Relaxed surfaces of SrCu4As3 (P4/mmm)

Miller indices refer to the conventional cell with roughly a = 4.2 Å, c = 8.0 Å. A slab's termination, or an adsorbate's site, needn't be the most stable one. Unless it was free, the lattice is the bulk crystal's, which may come from another functional.

A (102) slab (12 As, 16 Cu and 4 Sr atoms), relaxed in r2SCAN with the first 14 atoms held:
32
Lattice="4.2075 0 0 0 11.4876 0 0 0 25.9455" pbc="T T F"
Cu 0 2.028 11.085
As 2.104 7.748 11.059
Sr 0 5.323 11.541
As 0 11.067 11.541
As 2.104 2.899 12.022
Cu 0 8.619 11.996
Cu 2.104 0.487 12.517
Cu 2.104 7.078 13.428
As 2.104 4.666 13.924
Cu 0 10.434 13.949
Sr 0 2.241 14.405
As 0 7.985 14.405
Cu 0 5.537 14.861
As 2.104 11.304 14.886
As 2.104 10.619 8.079
As 0 2.566 8.623
Cu 0 4.928 8.647
Sr 0 8.403 8.645
Cu 2.104 1.399 8.659
Cu 0 0.063 8.953
As 2.104 6.018 8.964
Cu 2.104 3.656 9.635
Cu 2.104 10.214 10.478
Cu 2.104 8.839 15.468
Cu 2.104 3.909 16.311
As 2.104 1.547 16.981
Cu 0 7.502 16.992
Cu 0 2.637 17.299
As 0 4.999 17.323
Cu 2.104 6.166 17.286
Sr 0 10.65 17.3
As 2.104 8.433 17.867

A (103) slab (15 As, 20 Cu and 5 Sr atoms), relaxed in r2SCAN with the first 13 atoms held:
40
Lattice="4.2075 0 0 0 14.8486 0 0 0 26.5299" pbc="T T F"
Cu 2.104 9.052 12.132
As 2.104 1.647 12.162
Sr 0 4.118 12.157
As 2.104 6.59 12.152
Cu 2.104 14.033 12.182
Cu 0 7.264 13.24
As 0 9.754 13.265
Cu 0 12.245 13.29
Cu 2.104 5.476 14.348
Sr 0 0.542 14.373
As 2.104 3.014 14.368
Cu 2.104 10.456 14.398
As 2.104 12.918 14.378
As 2.104 13.529 7.677
Sr 0 11.357 7.918
Cu 2.104 0.856 8.57
As 0 2.038 8.608
Cu 0 14.356 8.646
Cu 0 4.313 9.236
As 2.104 5.312 9.72
As 2.104 10.054 9.842
Cu 2.104 2.862 9.975
Sr 0 7.702 9.995
Cu 2.104 12.561 9.967
Cu 0 1.049 10.883
Cu 0 10.83 11.027
As 0 13.332 11.06
Cu 0 3.698 15.546
As 0 6.231 15.469
Cu 0 8.772 15.575
Cu 2.104 7.124 16.453
Cu 2.104 1.862 16.59
As 2.104 9.473 16.651
Sr 0 11.791 16.67
As 2.104 14.269 16.833
Cu 0 0.47 17.322
Cu 2.104 4.03 17.771
As 0 2.832 17.853
Cu 0 5.414 17.892
As 2.104 6.224 18.69

A (113) slab (36 As, 48 Cu and 12 Sr atoms), relaxed in r2SCAN with the first 34 atoms held:
96
Lattice="11.9006 0 0 2.9751 11.8666 0 0 0 27.1637" pbc="T T F"
Sr 2.975 7.391 11.621
Sr 8.925 7.391 11.621
As 2.975 0.339 12.602
As 8.925 0.339 12.602
Cu 1.488 2.336 12.624
Cu 4.463 2.336 12.624
Cu 7.438 2.336 12.624
Cu 10.413 2.336 12.624
As 2.975 4.298 12.606
As 8.925 4.298 12.606
As 5.95 8.246 12.597
As 11.901 8.246 12.597
Cu 4.463 10.208 12.579
Cu 7.438 10.208 12.579
Cu 10.413 10.208 12.579
Cu 13.388 10.208 12.579
Sr 5.95 5.153 13.582
Sr 11.901 5.153 13.582
Cu 4.463 7.971 14.54
Cu 7.438 7.971 14.54
Cu 10.413 7.971 14.54
Cu 13.388 7.971 14.54
Cu 1.488 0.099 14.584
Cu 4.463 0.099 14.584
Cu 7.438 0.099 14.584
Cu 10.413 0.099 14.584
As 5.95 2.06 14.566
As 11.901 2.06 14.566
As 2.975 6.009 14.558
As 8.925 6.009 14.558
As 2.975 9.968 14.562
As 8.925 9.968 14.562
Sr 2.975 2.916 15.542
Sr 8.925 2.916 15.542
Sr 11.903 0.075 7.813
As 2.965 0.626 8.481
As 8.937 0.628 8.492
As 8.93 4.643 8.489
As 2.976 4.655 8.457
As 8.928 8.75 8.587
As 2.976 8.798 8.569
Cu 1.759 6.725 8.986
Cu 4.195 6.726 8.989
Cu 7.706 6.707 9.021
Cu 10.144 6.706 9.019
Cu 1.787 2.598 9.131
Cu 4.189 2.597 9.088
Cu 7.712 2.593 9.097
Cu 10.118 2.592 9.145
Sr 5.996 9.55 9.519
Sr 11.856 9.553 9.517
Cu 4.43 0.479 10.448
Cu 7.466 0.478 10.454
Cu 1.611 4.623 10.535
Cu 4.344 4.602 10.528
Cu 7.53 4.588 10.54
Cu 1.634 0.474 10.557
Cu 10.276 0.473 10.566
Cu 10.319 4.609 10.552
As 5.938 6.452 10.579
As 11.913 6.468 10.578
As 8.924 10.431 10.603
As 2.977 10.467 10.625
As 5.946 2.528 10.68
As 11.908 2.561 10.675
As 5.943 7.746 16.489
As 11.905 7.779 16.484
As 5.948 11.706 16.539
As 5.938 3.839 16.585
As 11.912 3.855 16.585
Cu 1.606 5.704 16.636
Cu 4.34 5.684 16.629
Cu 7.532 5.698 16.611
Cu 10.321 5.719 16.624
Cu 4.316 9.833 16.607
Cu 7.575 9.833 16.598
As 11.902 11.743 16.56
Cu 10.385 9.829 16.709
Cu 13.421 9.827 16.715
Sr 5.995 0.754 17.647
Sr 11.855 0.757 17.644
Cu 4.163 7.709 18.033
Cu 7.733 7.714 18.019
Cu 7.706 3.601 18.145
Cu 10.145 3.6 18.142
Cu 10.139 7.714 18.067
Cu 13.662 7.709 18.076
Cu 1.755 3.581 18.174
Cu 4.191 3.581 18.177
As 2.974 1.508 18.594
As 8.923 1.557 18.577
As 2.974 5.652 18.707
As 8.921 5.664 18.675
As 2.985 9.681 18.683
As 8.913 9.678 18.672
Sr 5.948 10.232 19.35

A (101) slab (18 As, 24 Cu and 6 Sr atoms), relaxed in r2SCAN with the first 18 atoms held:
48
Lattice="8.415 0 0 0 8.8801 0 0 0 26.5157" pbc="T T F"
Sr 0 6.887 11.405
Sr 4.207 6.887 11.405
Cu 0 3.62 12.037
Cu 4.207 3.62 12.037
Cu 2.104 0.276 12.626
Cu 6.311 0.276 12.626
As 2.104 4.747 12.643
As 6.311 4.747 12.643
As 0 1.45 13.258
As 4.207 1.45 13.258
Cu 2.104 2.624 13.889
Cu 6.311 2.624 13.889
As 2.104 7.033 13.873
As 6.311 7.033 13.873
Cu 0 8.159 14.479
Cu 4.207 8.159 14.479
Sr 0 4.893 15.11
Sr 4.207 4.893 15.11
Sr 0 0.226 7.926
Cu 4.207 5.701 8.741
As 2.104 6.828 8.653
As 6.311 6.828 8.653
Cu 0 5.685 8.787
As 0 3.344 9.244
As 4.207 3.451 9.487
Cu 2.1 2.33 9.654
Cu 6.315 2.33 9.654
Cu 2.068 4.784 10.086
Cu 6.347 4.784 10.086
As 2.126 0.033 10.179
As 6.289 0.033 10.179
Cu 4.207 1.257 10.694
Cu 0 1.235 10.85
Cu 4.207 1.665 15.666
Cu 0 1.642 15.822
As 2.081 2.866 16.336
As 6.334 2.866 16.336
Cu 2.14 6.996 16.429
Cu 6.275 6.996 16.429
Cu 2.108 0.569 16.862
Cu 6.307 0.569 16.862
As 0 8.328 17.028
As 4.207 8.436 17.272
Cu 4.207 6.095 17.729
Cu 0 6.078 17.774
As 2.103 4.951 17.863
As 6.312 4.951 17.863
Sr 4.207 2.673 18.59
